Relaxed structures from a DFT study of these cases:
- MoO2Cl2 adsorbed on a full inhibitor layer of butylamine (bound by BuNH2 + OH* → C4H10N* + H2O; 3.6 per nm²) on amorphous Al2O3 with 7.2 OH per nm²
- the reaction O-H* + MoO2Cl2 → O-MoO2Cl* + HCl at a full inhibitor layer of butylamine (bound by BuNH2 + OH* → C4H10N* + H2O; 3.6 per nm²) on amorphous Al2O3 with 7.2 OH per nm²
- the reaction [C4H10N]* + MoO2Cl2 → Cl* + [C4H10N]MoO2Cl at a full inhibitor layer of butylamine (bound by BuNH2 + OH* → C4H10N* + H2O; 3.6 per nm²) on amorphous Al2O3 with 7.2 OH per nm²
- MoO2Cl2 adsorbed on a full inhibitor layer of butylamine (bound by BuNH2 + OH* → C4H10N* + H2O; 3.6 per nm²), less one molecule per cell, on amorphous Al2O3 with 7.2 OH per nm²
- the reaction O-H* + MoO2Cl2 → O-MoO2Cl* + HCl at a full inhibitor layer of butylamine (bound by BuNH2 + OH* → C4H10N* + H2O; 3.6 per nm²), less one molecule per cell, on amorphous Al2O3 with 7.2 OH per nm²
- the reaction [C4H10N]* + MoO2Cl2 → Cl* + [C4H10N]MoO2Cl* at a full inhibitor layer of butylamine (bound by BuNH2 + OH* → C4H10N* + H2O; 3.6 per nm²), less one molecule per cell, on amorphous Al2O3 with 7.2 OH per nm²

They can include metastable forms and reference structures, such as a clean host or a free molecule. Learned potentials proposed many of the starting structures, and made any amorphous part.

A slab (Al36C16H50N4O57), relaxed in r2SCAN+rVV10 with the first 52 atoms held:
163
Lattice="10.3634 0 0 -0.0736 10.699 0 0 0 30" pbc="T T F"
H 0.559 4.656 6
H 9.607 0.713 6.199
H 5.632 10.403 6.731
O 0.467 5.129 6.829
O 9.748 10.666 6.761
H 9.216 6.821 7.071
O 5.081 10.394 7.52
H 5.85 3.325 7.611
H 1.074 0.032 7.696
O 8.667 6.339 7.703
O 9.895 2.857 7.856
O 7.309 9.059 7.923
O 7.394 1.112 8.008
O 5.21 2.731 8.013
O 2.407 3.369 8.13
Al 9.449 4.684 8.081
Al 1.776 5.05 8.104
O 2.843 6.349 8.106
Al 8.641 10.293 8.097
O 1.708 0.529 8.281
Al 1.059 2.227 8.485
Al 5.694 1.061 8.626
O 7.882 4.029 8.639
O 9.609 8.793 8.656
Al 8.473 2.212 8.85
Al 5.698 9.097 8.78
Al 8.071 7.672 8.858
O 3.776 9.044 9.201
Al 3.864 3.176 9.336
O 0.419 4.942 9.326
O 9.387 0.712 9.424
Al 3.141 7.388 9.432
O 4.031 1.361 9.509
O 6.329 7.542 9.528
Al 2.936 10.63 9.5
O 5.972 10.427 9.972
Al 6.879 4.149 10.114
O 0.801 2.328 10.245
O 5.134 4.168 10.174
Al 10.305 8.272 10.16
O 1.593 7.613 10.329
O 9.011 7.104 10.36
O 7.605 2.534 10.503
O 2.728 4.054 10.619
Al 0.226 0.58 10.739
O 4.096 6.629 10.674
Al 0.954 4.024 10.781
O 1.936 10.629 10.955
O 7.274 5.504 11.122
Al 5.875 6.843 11.183
O 9.971 9.604 11.252
Al 4.009 4.947 11.604
Al 8.877 5.943 11.685
Al 5.938 10.121 11.664
O 10.109 4.633 11.936
Al 8.134 1.669 12.009
Al 1.974 7.242 12.113
O 9.871 1.362 12.229
O 6.336 8.392 12.16
O 7.34 0.208 12.369
O 5.28 5.899 12.584
Al 2.583 10.408 12.626
O 4.481 10.583 12.59
O 4.545 3.5 12.692
O 2.542 5.682 12.725
O 0.292 7.536 12.836
O 2.815 8.574 12.888
Al 10.05 9.226 12.923
O 2.378 1.429 13.214
O 7.532 2.733 13.387
O 8.669 5.946 13.452
O 0.94 10.217 13.522
Al 0.571 1.228 13.84
Al 3.48 2.602 13.766
Al 5.907 3.3 13.785
Al 9.941 4.573 13.794
Al 7.069 8.605 13.778
O 0.445 3.031 14.11
O 8.781 8.958 14.123
Al 5.001 0.087 14.331
Al 5.253 6.209 14.252
O 4.99 1.874 14.545
H 1.312 3.32 14.554
Al 2.448 5.473 14.645
O 0.686 5.608 14.657
Al -0.029 7.231 14.727
O 6.624 7.186 14.71
Al 2.863 8.43 14.696
O 6.472 10.003 14.735
O 9.295 1.009 14.762
O 2.794 3.772 14.82
O 6.134 4.728 14.849
O 3.723 6.797 14.853
Al 8.399 2.504 14.972
Al 7.752 5.709 14.979
O 3.661 9.911 15.119
O 8.765 4.181 15.221
O 1.324 8.081 15.412
Al 8.051 10.55 15.432
H 2.303 0.43 15.713
N 1.357 0.82 15.8
N 8.942 6.817 16.049
H 0.719 10.692 16
H 6.321 1.724 16.086
N 7.32 1.6 16.242
H 8.516 7.719 16.277
H 2.074 2.474 16.841
N 2.316 5.599 16.769
O 8.585 9.649 16.825
H 0.329 2.268 16.908
H 1.88 6.508 16.924
C 1.284 1.725 16.952
H 1.608 4.902 16.974
H 4.837 6.956 17.043
H 9.9 5.315 17.147
H 4.118 4.639 17.226
C 9.396 6.266 17.336
H 2.781 8.213 17.585
C 7.568 1.836 17.678
C 3.471 5.401 17.673
H 8.234 9.864 17.688
H 7.485 5.387 17.765
H 10.112 6.949 17.812
H 8.571 1.467 17.929
H 7.564 2.911 17.912
C 4.273 6.675 17.934
H 6.427 0.093 18.211
H 0.602 0.25 18.348
H 2.346 0.452 18.317
C 1.398 1.004 18.287
H 5.545 1.597 18.337
C 8.22 6.03 18.273
C 3.445 7.877 18.39
C 6.523 1.137 18.537
H 7.708 6.985 18.454
H 3.12 5.004 18.633
H 4.13 8.714 18.561
H 5.01 6.431 18.707
H 0.379 2.527 19.41
H 2.126 2.677 19.426
H 9.072 4.413 19.398
C 1.308 1.947 19.478
H 1.868 6.849 19.491
C 8.606 5.387 19.596
C 2.625 7.622 19.65
C 6.818 1.191 20.029
H 6.629 4.616 20.041
H 2.103 8.527 19.969
H 9.372 5.996 20.089
H 7.762 0.669 20.231
H 6.977 2.232 20.333
C 7.412 5.207 20.525
H 3.262 7.291 20.476
H 5.458 10.232 20.577
H 4.76 1.113 20.693
C 1.356 1.214 20.811
H 6.974 6.174 20.788
H 0.53 0.503 20.893
H 2.285 0.646 20.912
C 5.698 0.577 20.857
H 7.689 4.703 21.452
H 1.29 1.902 21.656
H 5.917 0.607 21.925

A slab (Al36C12ClH40N3O57), relaxed in r2SCAN+rVV10 with the first 52 atoms held:
149
Lattice="10.3634 0 0 -0.0736 10.699 0 0 0 30" pbc="T T F"
H 0.559 4.656 6
H 9.607 0.713 6.199
H 5.632 10.403 6.731
O 0.467 5.129 6.829
O 9.748 10.666 6.761
H 9.216 6.821 7.071
O 5.081 10.394 7.52
H 5.85 3.325 7.611
H 1.074 0.032 7.696
O 8.667 6.339 7.703
O 9.895 2.857 7.856
O 7.309 9.059 7.923
O 7.394 1.112 8.008
O 5.21 2.731 8.013
O 2.407 3.369 8.13
Al 9.449 4.684 8.081
Al 1.776 5.05 8.104
O 2.843 6.349 8.106
Al 8.641 10.293 8.097
O 1.708 0.529 8.281
Al 1.059 2.227 8.485
Al 5.694 1.061 8.626
O 7.882 4.029 8.639
O 9.609 8.793 8.656
Al 8.473 2.212 8.85
Al 5.698 9.097 8.78
Al 8.071 7.672 8.858
O 3.776 9.044 9.201
Al 3.864 3.176 9.336
O 0.419 4.942 9.326
O 9.387 0.712 9.424
Al 3.141 7.388 9.432
O 4.031 1.361 9.509
O 6.329 7.542 9.528
Al 2.936 10.63 9.5
O 5.972 10.427 9.972
Al 6.879 4.149 10.114
O 0.801 2.328 10.245
O 5.134 4.168 10.174
Al 10.305 8.272 10.16
O 1.593 7.613 10.329
O 9.011 7.104 10.36
O 7.605 2.534 10.503
O 2.728 4.054 10.619
Al 0.226 0.58 10.739
O 4.096 6.629 10.674
Al 0.954 4.024 10.781
O 1.936 10.629 10.955
O 7.274 5.504 11.122
Al 5.875 6.843 11.183
O 9.971 9.604 11.252
Al 4.009 4.947 11.604
Al 8.873 5.944 11.683
Al 5.941 10.125 11.664
O 10.113 4.648 11.929
Al 8.14 1.67 11.999
Al 1.965 7.245 12.123
O 9.872 1.357 12.221
O 6.341 8.394 12.161
O 7.329 0.222 12.391
O 5.28 5.901 12.584
Al 2.583 10.404 12.632
O 4.484 10.582 12.584
O 4.548 3.494 12.672
O 2.54 5.686 12.729
O 0.288 7.548 12.876
O 2.813 8.574 12.89
Al 10.046 9.234 12.934
O 2.389 1.422 13.214
O 7.542 2.769 13.335
O 8.679 5.961 13.448
O 0.938 10.222 13.531
Al 0.584 1.237 13.847
Al 3.492 2.598 13.753
Al 5.914 3.3 13.755
Al 9.959 4.584 13.781
Al 7.057 8.598 13.785
O 0.474 3.047 14.06
O 8.756 9.023 14.145
Al 5.001 0.096 14.324
Al 5.259 6.204 14.254
O 5.004 1.881 14.538
H 1.339 3.334 14.505
O 9.302 1.045 14.731
Al 2.467 5.473 14.661
O 0.702 5.601 14.677
O 6.636 7.176 14.713
Al 2.871 8.436 14.702
O 2.815 3.773 14.801
O 6.147 4.718 14.829
Al 0.001 7.218 14.783
O 6.455 9.985 14.755
Al 8.391 2.521 14.922
O 3.734 6.806 14.851
Al 7.76 5.696 14.965
O 3.657 9.924 15.099
O 8.776 4.176 15.187
Al 8.055 10.578 15.335
O 1.347 8.082 15.442
H 2.33 0.583 15.716
N 1.356 0.881 15.808
H 0.881 0.009 16.049
O 7.338 1.591 16.01
H 6.396 1.743 16.136
N 8.944 6.754 16.089
H 8.477 7.611 16.383
H 1.573 2.792 16.596
N 2.379 5.551 16.781
H 5.139 6.168 16.821
C 1.205 1.82 16.935
H 1.565 4.974 16.97
H 10.004 5.224 17.05
H 2.092 6.502 17.008
H 0.136 1.914 17.15
H 5.759 8.557 17.129
H 3.81 2.027 17.264
H 3.834 4.15 17.275
C 9.366 6.06 17.338
Cl 8.666 9.851 17.264
H 3.653 0.293 17.434
C 3.473 5.101 17.673
H 3.44 7.898 17.65
H 8.486 5.601 17.812
C 4.625 6.086 17.781
H 0.496 7.512 17.892
C 3.467 1.241 17.95
C 1.966 1.416 18.191
C 5.449 8.427 18.169
C 4.257 7.485 18.257
C 10.049 6.945 18.366
H 5.356 5.654 18.474
H 1.543 0.493 18.607
H 5.22 9.414 18.572
H 3.076 4.912 18.678
H 9.341 7.697 18.726
H 6.307 8.034 18.724
H 1.807 2.197 18.944
H 5.345 1.149 19.05
C 4.278 1.296 19.237
H 0.91 5.378 19.207
H 3.882 7.432 19.285
C 0.205 6.144 19.554
H 4.154 2.262 19.735
H 3.955 0.522 19.939
H 9.737 5.596 20.014
H 1.709 7.582 20.154
C 0.877 7.028 20.595
H 0.173 7.761 20.995
H 1.267 6.445 21.432

A molecule (C4ClH10MoNO2), relaxed in r2SCAN+rVV10:
19
C4ClH10MoNO2
C -0.396 2.177 1.797
C 0.124 1.817 0.412
C 0.06 0.318 0.144
C 0.577 -0.037 -1.239
N 0.573 -1.477 -1.484
H -0.344 3.252 1.975
H -1.436 1.867 1.916
H 0.188 1.681 2.575
H -0.459 2.345 -0.35
H 1.157 2.161 0.303
H -0.973 -0.027 0.248
H 0.654 -0.217 0.894
H -0.025 0.469 -2.004
H 1.606 0.321 -1.352
H 1.12 -1.742 -2.295
Mo -0.461 -2.879 -0.675
O -0.54 -4.132 -1.802
O -2.008 -2.31 -0.289
Cl 0.583 -3.586 1.225

A slab (Al36C12Cl2H41MoN3O60), relaxed in r2SCAN+rVV10 with the first 52 atoms held:
155
Lattice="10.3634 0 0 -0.0736 10.699 0 0 0 27.5" pbc="T T F"
H 0.559 4.656 6
H 9.607 0.713 6.199
H 5.632 10.403 6.731
O 0.467 5.129 6.829
O 9.748 10.666 6.761
H 9.216 6.821 7.071
O 5.081 10.394 7.52
H 5.85 3.325 7.611
H 1.074 0.032 7.696
O 8.667 6.339 7.703
O 9.895 2.857 7.856
O 7.309 9.059 7.923
O 7.394 1.112 8.008
O 5.21 2.731 8.013
O 2.407 3.369 8.13
Al 9.449 4.684 8.081
Al 1.776 5.05 8.104
O 2.843 6.349 8.106
Al 8.641 10.293 8.097
O 1.708 0.529 8.281
Al 1.059 2.227 8.485
Al 5.694 1.061 8.626
O 7.882 4.029 8.639
O 9.609 8.793 8.656
Al 8.473 2.212 8.85
Al 5.698 9.097 8.78
Al 8.071 7.672 8.858
O 3.776 9.044 9.201
Al 3.864 3.176 9.336
O 0.419 4.942 9.326
O 9.387 0.712 9.424
Al 3.141 7.388 9.432
O 4.031 1.361 9.509
O 6.329 7.542 9.528
Al 2.936 10.63 9.5
O 5.972 10.427 9.972
Al 6.879 4.149 10.114
O 0.801 2.328 10.245
O 5.134 4.168 10.174
Al 10.305 8.272 10.16
O 1.593 7.613 10.329
O 9.011 7.104 10.36
O 7.605 2.534 10.503
O 2.728 4.054 10.619
Al 0.226 0.58 10.739
O 4.096 6.629 10.674
Al 0.954 4.024 10.781
O 1.936 10.629 10.955
O 7.274 5.504 11.122
Al 5.875 6.843 11.183
O 9.971 9.604 11.252
Al 4.009 4.947 11.604
Al 8.872 5.944 11.685
Al 5.946 10.165 11.672
O 10.103 4.63 11.945
Al 8.166 1.736 12.054
Al 1.957 7.232 12.109
O 6.334 8.41 12.13
O 9.897 1.362 12.218
O 7.289 0.31 12.446
O 5.275 5.92 12.588
Al 2.571 10.393 12.626
O 4.458 10.578 12.57
O 4.603 3.498 12.694
O 2.526 5.674 12.712
O 0.263 7.541 12.859
O 2.8 8.557 12.876
Al 10.031 9.232 12.927
O 2.376 1.43 13.206
O 7.676 2.833 13.413
O 8.638 5.974 13.451
O 0.934 10.202 13.531
Al 3.504 2.601 13.736
Al 0.593 1.218 13.846
Al 6.001 3.277 13.772
Al 9.871 4.565 13.794
Al 6.985 8.521 13.762
O 8.676 9.037 14.082
O 0.336 3.004 14.217
Al 4.938 0.065 14.315
Al 5.222 6.152 14.267
O 5.011 1.854 14.528
H 1.232 3.303 14.613
Al 2.423 5.441 14.643
O 0.664 5.57 14.642
O 9.304 0.964 14.67
O 2.741 3.744 14.748
Al -0.009 7.183 14.736
O 6.579 7.151 14.745
Al 2.847 8.398 14.682
O 6.365 9.909 14.707
O 3.698 6.773 14.841
O 6.122 4.704 14.851
Al 7.727 5.705 14.996
O 3.588 9.906 15.078
Al 7.983 10.555 15.076
Al 8.658 2.535 15.172
O 8.749 4.264 15.273
O 1.322 8.045 15.413
H 2.12 0.139 15.635
H 6.255 1.746 15.737
N 1.398 0.843 15.822
O 7.212 1.604 15.869
N 8.925 6.859 16.043
H 0.622 0.318 16.222
H 8.442 7.729 16.243
H 2.914 2.078 16.572
N 2.385 5.559 16.756
O 8.329 10.223 16.848
C 1.934 1.714 16.889
H 4.435 5.875 16.91
H 1.981 6.486 16.908
O 9.283 2.136 17.007
H 1.282 2.585 16.982
H 1.711 4.886 17.11
H 10.136 5.561 17.156
H 7.75 9.577 17.271
C 9.385 6.326 17.354
C 3.647 5.436 17.519
H 3.877 4.373 17.627
H 6.27 6.529 17.819
H 0.379 7.941 17.782
H 8.563 5.802 17.855
Mo 8.052 1.347 17.99
H 2.755 0.151 18.09
Cl 5.932 0.266 18.236
C 2.059 0.987 18.22
C 9.921 7.406 18.276
H 9.137 8.157 18.446
H 1.085 0.556 18.489
H 5.622 8.022 18.51
Cl 7.074 3.288 18.731
H 3.22 7.157 18.714
C 6.003 7.027 18.757
C 3.608 6.14 18.867
H 1.21 3.586 18.962
H 3.467 2.39 19.052
O 8.866 0.752 19.325
H 6.923 7.153 19.332
C 2.537 1.892 19.354
H 2.901 5.63 19.528
H 0.757 6.079 19.465
C 4.972 6.229 19.55
C 0.003 6.858 19.623
H 5.349 5.22 19.743
C 1.495 2.921 19.782
H 0.581 2.428 20.121
H 9.522 6.359 20.112
H 1.424 8.434 20.068
H 2.8 1.274 20.217
H 4.836 6.697 20.529
C 0.563 7.944 20.531
H 1.862 3.547 20.598
H 10.177 8.716 20.721
H 0.883 7.541 21.493

A slab (Al36C12Cl2H41MoN3O60), relaxed in r2SCAN+rVV10 with the first 52 atoms held:
155
Lattice="10.3634 0 0 -0.0736 10.699 0 0 0 27.5" pbc="T T F"
H 0.559 4.656 6
H 9.607 0.713 6.199
H 5.632 10.403 6.731
O 0.467 5.129 6.829
O 9.748 10.666 6.761
H 9.216 6.821 7.071
O 5.081 10.394 7.52
H 5.85 3.325 7.611
H 1.074 0.032 7.696
O 8.667 6.339 7.703
O 9.895 2.857 7.856
O 7.309 9.059 7.923
O 7.394 1.112 8.008
O 5.21 2.731 8.013
O 2.407 3.369 8.13
Al 9.449 4.684 8.081
Al 1.776 5.05 8.104
O 2.843 6.349 8.106
Al 8.641 10.293 8.097
O 1.708 0.529 8.281
Al 1.059 2.227 8.485
Al 5.694 1.061 8.626
O 7.882 4.029 8.639
O 9.609 8.793 8.656
Al 8.473 2.212 8.85
Al 5.698 9.097 8.78
Al 8.071 7.672 8.858
O 3.776 9.044 9.201
Al 3.864 3.176 9.336
O 0.419 4.942 9.326
O 9.387 0.712 9.424
Al 3.141 7.388 9.432
O 4.031 1.361 9.509
O 6.329 7.542 9.528
Al 2.936 10.63 9.5
O 5.972 10.427 9.972
Al 6.879 4.149 10.114
O 0.801 2.328 10.245
O 5.134 4.168 10.174
Al 10.305 8.272 10.16
O 1.593 7.613 10.329
O 9.011 7.104 10.36
O 7.605 2.534 10.503
O 2.728 4.054 10.619
Al 0.226 0.58 10.739
O 4.096 6.629 10.674
Al 0.954 4.024 10.781
O 1.936 10.629 10.955
O 7.274 5.504 11.122
Al 5.875 6.843 11.183
O 9.971 9.604 11.252
Al 4.009 4.947 11.604
Al 8.872 5.948 11.681
Al 5.944 10.16 11.664
O 10.098 4.63 11.942
Al 8.157 1.714 12.056
Al 1.978 7.238 12.106
O 6.326 8.407 12.13
O 9.897 1.366 12.226
O 7.344 0.244 12.381
O 5.272 5.924 12.589
Al 2.581 10.404 12.64
O 4.481 10.598 12.59
O 4.596 3.494 12.699
O 2.536 5.678 12.71
O 0.293 7.533 12.84
O 2.807 8.57 12.884
Al 10.07 9.208 12.911
O 2.369 1.424 13.232
O 7.63 2.782 13.43
O 8.651 6.024 13.439
O 0.923 10.216 13.541
Al 3.509 2.586 13.748
Al 7.004 8.549 13.744
Al 0.568 1.23 13.846
Al 5.983 3.288 13.788
Al 9.89 4.579 13.787
O 8.743 8.96 14.105
O 0.348 3.011 14.2
Al 4.997 0.072 14.34
Al 5.221 6.181 14.267
O 5.019 1.863 14.551
H 1.254 3.303 14.582
Al 2.423 5.446 14.636
O 0.671 5.594 14.636
O 9.22 0.987 14.697
O 2.739 3.747 14.733
Al -0.017 7.202 14.741
O 6.577 7.19 14.735
Al 2.858 8.404 14.697
O 6.476 9.977 14.71
O 6.124 4.734 14.841
O 3.69 6.763 14.863
Al 7.729 5.738 14.974
O 3.676 9.865 15.088
Al 8.571 2.565 15.168
O 8.749 4.29 15.202
Al 8.154 10.375 15.162
O 1.308 8.092 15.401
N 1.227 0.867 15.914
H 6.155 1.939 15.932
H 1.325 10.561 15.854
O 7.104 2.045 16.129
N 8.934 6.839 16.065
H 8.466 7.699 16.338
H 0.335 0.959 16.396
H 3.21 1.003 16.557
H 2.325 2.516 16.615
C 2.249 1.448 16.819
H 4.279 4.557 16.75
N 2.355 5.403 16.758
O 8.308 10.283 16.908
O 9.24 2.297 17.04
H 1.653 4.697 16.955
H 10.075 5.394 17.063
H 1.985 6.283 17.113
C 9.396 6.203 17.33
H 4.267 7.092 17.251
H 7.714 9.704 17.397
C 3.62 5.063 17.462
H 3.19 9.619 17.453
H 6.29 5.648 17.639
H 8.55 5.714 17.829
H 0.546 7.652 17.844
Mo 7.896 1.754 18.048
C 4.283 6.309 18.016
H 6.375 8.112 18.076
H 0.737 10.092 18.096
Cl 5.807 0.642 18.202
C 1.933 1.222 18.295
H 3.424 4.351 18.27
C 10.038 7.174 18.306
C 5.719 6.091 18.466
H 9.339 7.994 18.514
C 2.788 9.549 18.467
H 1.056 1.824 18.562
H 2.508 8.509 18.638
C 1.592 10.465 18.671
O 7.422 3.158 18.824
H 2.774 1.607 18.884
H 3.695 6.688 18.86
C 6.36 7.399 18.909
H 3.597 9.794 19.159
H 5.76 5.355 19.274
H 7.378 7.257 19.271
H 0.835 5.748 19.434
C 0.04 6.482 19.616
H 5.784 7.868 19.71
H 1.273 10.429 19.716
Cl 8.857 0.636 19.783
H 9.539 5.901 19.959
H 1.366 8 20.433
C 0.466 7.449 20.712
H 10.044 8.184 20.904
H 0.671 6.925 21.647

A slab (Al36C12Cl2H41MoN3O60), relaxed in r2SCAN+rVV10 with the first 52 atoms held:
155
Lattice="10.3634 0 0 -0.0736 10.699 0 0 0 27.5" pbc="T T F"
H 0.559 4.656 6
H 9.607 0.713 6.199
H 5.632 10.403 6.731
O 0.467 5.129 6.829
O 9.748 10.666 6.761
H 9.216 6.821 7.071
O 5.081 10.394 7.52
H 5.85 3.325 7.611
H 1.074 0.032 7.696
O 8.667 6.339 7.703
O 9.895 2.857 7.856
O 7.309 9.059 7.923
O 7.394 1.112 8.008
O 5.21 2.731 8.013
O 2.407 3.369 8.13
Al 9.449 4.684 8.081
Al 1.776 5.05 8.104
O 2.843 6.349 8.106
Al 8.641 10.293 8.097
O 1.708 0.529 8.281
Al 1.059 2.227 8.485
Al 5.694 1.061 8.626
O 7.882 4.029 8.639
O 9.609 8.793 8.656
Al 8.473 2.212 8.85
Al 5.698 9.097 8.78
Al 8.071 7.672 8.858
O 3.776 9.044 9.201
Al 3.864 3.176 9.336
O 0.419 4.942 9.326
O 9.387 0.712 9.424
Al 3.141 7.388 9.432
O 4.031 1.361 9.509
O 6.329 7.542 9.528
Al 2.936 10.63 9.5
O 5.972 10.427 9.972
Al 6.879 4.149 10.114
O 0.801 2.328 10.245
O 5.134 4.168 10.174
Al 10.305 8.272 10.16
O 1.593 7.613 10.329
O 9.011 7.104 10.36
O 7.605 2.534 10.503
O 2.728 4.054 10.619
Al 0.226 0.58 10.739
O 4.096 6.629 10.674
Al 0.954 4.024 10.781
O 1.936 10.629 10.955
O 7.274 5.504 11.122
Al 5.875 6.843 11.183
O 9.971 9.604 11.252
Al 4.009 4.947 11.604
Al 8.872 5.941 11.686
Al 5.943 10.169 11.673
O 10.101 4.625 11.943
Al 8.165 1.742 12.057
Al 1.962 7.23 12.107
O 6.332 8.412 12.125
O 9.893 1.36 12.219
O 7.277 0.324 12.454
O 5.277 5.921 12.591
Al 2.566 10.392 12.628
O 4.452 10.578 12.565
O 4.604 3.498 12.69
O 2.533 5.677 12.715
O 0.261 7.539 12.853
O 2.8 8.555 12.877
Al 10.029 9.231 12.925
O 2.374 1.429 13.206
O 7.677 2.842 13.418
O 8.638 5.959 13.453
O 0.929 10.202 13.53
Al 3.503 2.6 13.73
Al 0.588 1.22 13.849
Al 6 3.282 13.769
Al 9.868 4.551 13.795
Al 6.979 8.516 13.758
O 8.663 9.052 14.061
O 0.347 3.003 14.212
Al 4.93 0.063 14.31
Al 5.228 6.15 14.273
O 5.007 1.854 14.522
H 1.243 3.306 14.603
O 0.67 5.555 14.632
O 9.297 0.978 14.678
O 2.753 3.745 14.749
Al 2.428 5.442 14.652
O 6.587 7.149 14.747
Al 0.015 7.168 14.714
Al 2.853 8.394 14.683
O 6.352 9.9 14.697
O 6.129 4.702 14.854
O 3.709 6.772 14.855
Al 7.736 5.708 15.007
Al 7.969 10.56 15.047
O 3.579 9.91 15.075
Al 8.63 2.532 15.196
O 8.753 4.261 15.292
O 1.329 8.036 15.407
H 2.123 0.149 15.63
H 6.227 1.725 15.702
N 1.382 0.834 15.813
O 7.182 1.574 15.852
N 8.954 6.886 16.016
H 0.616 0.285 16.2
H 8.496 7.777 16.175
H 2.856 2.097 16.588
N 2.392 5.532 16.754
O 8.337 10.196 16.821
C 1.88 1.711 16.892
H 1.208 2.567 16.984
H 4.463 5.691 16.996
H 2.112 6.488 16.973
O 9.21 2.126 17.051
H 1.638 4.934 17.082
H 9.811 5.413 17.227
H 7.749 9.543 17.223
H 3.789 4.102 17.302
C 9.458 6.442 17.338
C 3.632 5.168 17.477
H 10.305 7.067 17.647
H 3.384 8.082 17.627
Mo 7.982 1.274 17.988
H 2.738 0.167 18.079
H 7.513 5.893 18.068
Cl 5.917 0.062 18.174
C 2.007 0.97 18.213
C 8.371 6.495 18.398
H 1.047 0.493 18.452
H 8.007 7.529 18.497
Cl 6.847 3.132 18.719
C 3.277 8.027 18.715
H 2.213 7.917 18.945
H 0.988 3.479 19.013
C 3.632 5.489 18.971
H 5.148 7.012 18.998
H 3.318 2.435 19.093
H 3.601 8.993 19.103
O 8.778 0.711 19.347
C 4.106 6.9 19.319
C 2.421 1.87 19.375
H 2.627 5.322 19.374
H 4.284 4.768 19.476
H 9.161 4.955 19.664
C 1.31 2.816 19.821
C 8.84 5.998 19.759
H 0.432 2.25 20.139
H 9.724 6.57 20.065
H 2.718 1.245 20.222
H 4.115 7.003 20.408
H 6.878 5.527 20.545
H 1.628 3.444 20.655
C 7.758 6.111 20.823
H 7.441 7.149 20.95
H 8.108 5.746 21.789

A slab (Al36C12H41N3O58), relaxed in r2SCAN+rVV10 with the first 52 atoms held:
150
Lattice="10.3634 0 0 -0.0736 10.699 0 0 0 30" pbc="T T F"
H 0.559 4.656 6
H 9.607 0.713 6.199
H 5.632 10.403 6.731
O 0.467 5.129 6.829
O 9.748 10.666 6.761
H 9.216 6.821 7.071
O 5.081 10.394 7.52
H 5.85 3.325 7.611
H 1.074 0.032 7.696
O 8.667 6.339 7.703
O 9.895 2.857 7.856
O 7.309 9.059 7.923
O 7.394 1.112 8.008
O 5.21 2.731 8.013
O 2.407 3.369 8.13
Al 9.449 4.684 8.081
Al 1.776 5.05 8.104
O 2.843 6.349 8.106
Al 8.641 10.293 8.097
O 1.708 0.529 8.281
Al 1.059 2.227 8.485
Al 5.694 1.061 8.626
O 7.882 4.029 8.639
O 9.609 8.793 8.656
Al 8.473 2.212 8.85
Al 5.698 9.097 8.78
Al 8.071 7.672 8.858
O 3.776 9.044 9.201
Al 3.864 3.176 9.336
O 0.419 4.942 9.326
O 9.387 0.712 9.424
Al 3.141 7.388 9.432
O 4.031 1.361 9.509
O 6.329 7.542 9.528
Al 2.936 10.63 9.5
O 5.972 10.427 9.972
Al 6.879 4.149 10.114
O 0.801 2.328 10.245
O 5.134 4.168 10.174
Al 10.305 8.272 10.16
O 1.593 7.613 10.329
O 9.011 7.104 10.36
O 7.605 2.534 10.503
O 2.728 4.054 10.619
Al 0.226 0.58 10.739
O 4.096 6.629 10.674
Al 0.954 4.024 10.781
O 1.936 10.629 10.955
O 7.274 5.504 11.122
Al 5.875 6.843 11.183
O 9.971 9.604 11.252
Al 4.009 4.947 11.604
Al 8.875 5.938 11.684
Al 5.934 10.132 11.664
O 10.113 4.636 11.934
Al 8.14 1.679 12.009
Al 1.972 7.246 12.117
O 9.873 1.358 12.227
O 6.329 8.399 12.156
O 7.322 0.234 12.379
O 5.281 5.901 12.585
Al 2.583 10.408 12.629
O 4.477 10.593 12.587
O 4.554 3.495 12.684
O 2.545 5.689 12.729
O 0.289 7.547 12.863
O 2.82 8.574 12.888
Al 10.044 9.236 12.927
O 2.385 1.428 13.217
O 7.552 2.764 13.372
O 8.667 5.932 13.449
O 0.941 10.217 13.526
Al 0.581 1.232 13.848
Al 3.492 2.599 13.761
Al 5.919 3.304 13.774
Al 9.939 4.568 13.793
Al 7.044 8.604 13.778
O 0.455 3.035 14.099
O 8.747 9.026 14.111
Al 5.002 0.1 14.326
Al 5.263 6.202 14.257
H 1.321 3.327 14.54
O 5.006 1.885 14.556
Al 2.456 5.468 14.65
O 0.694 5.592 14.66
Al 0.018 7.216 14.746
O 6.633 7.181 14.709
Al 2.885 8.431 14.696
O 6.454 9.999 14.735
O 9.307 1.028 14.752
O 2.806 3.771 14.806
O 6.145 4.724 14.847
O 3.739 6.797 14.862
Al 8.4 2.505 14.965
Al 7.765 5.711 14.986
O 3.658 9.925 15.108
O 8.767 4.177 15.236
Al 8.082 10.52 15.348
O 1.36 8.068 15.427
H 2.285 0.389 15.688
N 1.359 0.821 15.797
H 0.765 0.025 16.036
N 8.961 6.84 16.036
O 7.369 1.564 16.085
H 6.421 1.717 16.157
H 8.526 7.741 16.253
H 2.131 2.505 16.75
N 2.373 5.593 16.757
O 8.549 9.696 16.805
C 1.377 1.735 16.946
H 2.086 6.557 16.927
H 0.408 2.246 16.994
H 1.599 5.006 17.052
H 4.427 5.753 17.076
H 9.883 5.346 17.18
C 9.419 6.324 17.341
H 3.739 4.167 17.362
C 3.577 5.234 17.528
H 3.415 8.116 17.612
H 8.232 10.051 17.635
H 10.171 6.997 17.772
H 7.519 5.479 17.878
H 2.535 0.357 18.094
C 1.673 1.013 18.256
C 8.252 6.18 18.307
H 7.744 7.148 18.389
H 0.827 0.356 18.498
C 3.249 8.104 18.692
H 0.694 3.636 18.882
H 2.171 8.042 18.864
C 3.512 5.563 19.02
H 5.063 7.04 19.115
H 3.588 9.071 19.068
H 2.876 2.515 19.219
C 1.957 1.951 19.425
H 2.483 5.423 19.373
C 4.001 6.968 19.375
H 9.131 4.706 19.593
H 4.122 4.837 19.568
C 0.823 2.929 19.705
C 8.661 5.689 19.688
H 10.235 2.403 19.83
H 9.427 6.359 20.096
H 2.158 1.357 20.321
H 6.727 4.911 20.275
H 3.945 7.093 20.461
H 1.006 3.514 20.609
C 7.487 5.6 20.654
H 7.013 6.575 20.787
H 7.799 5.242 21.636
